Relaxed crystal structures

La2PS (R-3m), relaxed in r2SCAN:
{"group": "R-3m", "cell": {"a": 4.231, "c": 20.707}, "sites": [["La", "6c", 0, 0, 0.252], ["P", "3a", 0, 0, 0], ["S", "3b", 0, 0, 0.5]]}

La2NS (R-3m), relaxed in PBEsol:
{"group": "R-3m", "cell": {"a": 3.841, "c": 19.782}, "sites": [["La", "6c", 0, 0, 0.2621], ["N", "3a", 0, 0, 0], ["S", "3b", 0, 0, 0.5]]}

La2OS (R-3m), relaxed in r2SCAN:
{"group": "R-3m", "cell": {"a": 3.867, "c": 19.521}, "sites": [["La", "6c", 0, 0, 0.2634], ["O", "3a", 0, 0, 0], ["S", "3b", 0, 0, 0.5]]}

Th2NS (R-3m), relaxed in r2SCAN:
{"group": "R-3m", "cell": {"a": 3.771, "c": 19.733}, "sites": [["Th", "6c", 0, 0, 0.2621], ["N", "3a", 0, 0, 0], ["S", "3b", 0, 0, 0.5]]}

Ac2SeS (R-3m), relaxed in r2SCAN:
{"group": "R-3m", "cell": {"a": 4.379, "c": 21.652}, "sites": [["Ac", "6c", 0, 0, 0.2439], ["Se", "3a", 0, 0, 0], ["S", "3b", 0, 0, 0.5]]}

La2NS (R-3m), relaxed in r2SCAN:
{"group": "R-3m", "cell": {"a": 3.892, "c": 39.929}, "sites": [["La", "3a", 0, 0, 0], ["La", "3b", 0, 0, 0.5], ["La", "6c", 0, 0, 0.261], ["N", "6c", 0, 0, 0.3721], ["S", "6c", 0, 0, 0.1206]]}

La2PS (R-3m), relaxed in r2SCAN:
{"group": "R-3m", "cell": {"a": 4.236, "c": 41.299}, "sites": [["La", "3a", 0, 0, 0], ["La", "3b", 0, 0, 0.5], ["La", "6c", 0, 0, 0.2499], ["P", "6c", 0, 0, 0.3764], ["S", "6c", 0, 0, 0.1262]]}

La2NS (Fd-3m), relaxed in r2SCAN:
{"group": "Fd-3m", "origin": 2, "cell": {"a": 11.187}, "sites": [["La", "32e", 0.2374, 0.2374, 0.2374], ["N", "16c", 0, 0, 0], ["S", "16d", 0.5, 0.5, 0.5]]}

La2NS (P63/mmc), relaxed in r2SCAN:
{"group": "P6_3/mmc", "cell": {"a": 3.867, "c": 13.619}, "sites": [["La", "4f", "1/3", "2/3", 0.1039], ["N", "2a", 0, 0, 0], ["S", "2d", "1/3", "2/3", 0.75]]}

La2NS (I4/mcm), relaxed in r2SCAN:
{"group": "I4/mcm", "cell": {"a": 7.283, "c": 6.677}, "sites": [["La", "8h", 0.1632, 0.6632, 0], ["N", "4b", 0, 0.5, 0.25], ["S", "4a", 0, 0, 0.25]]}
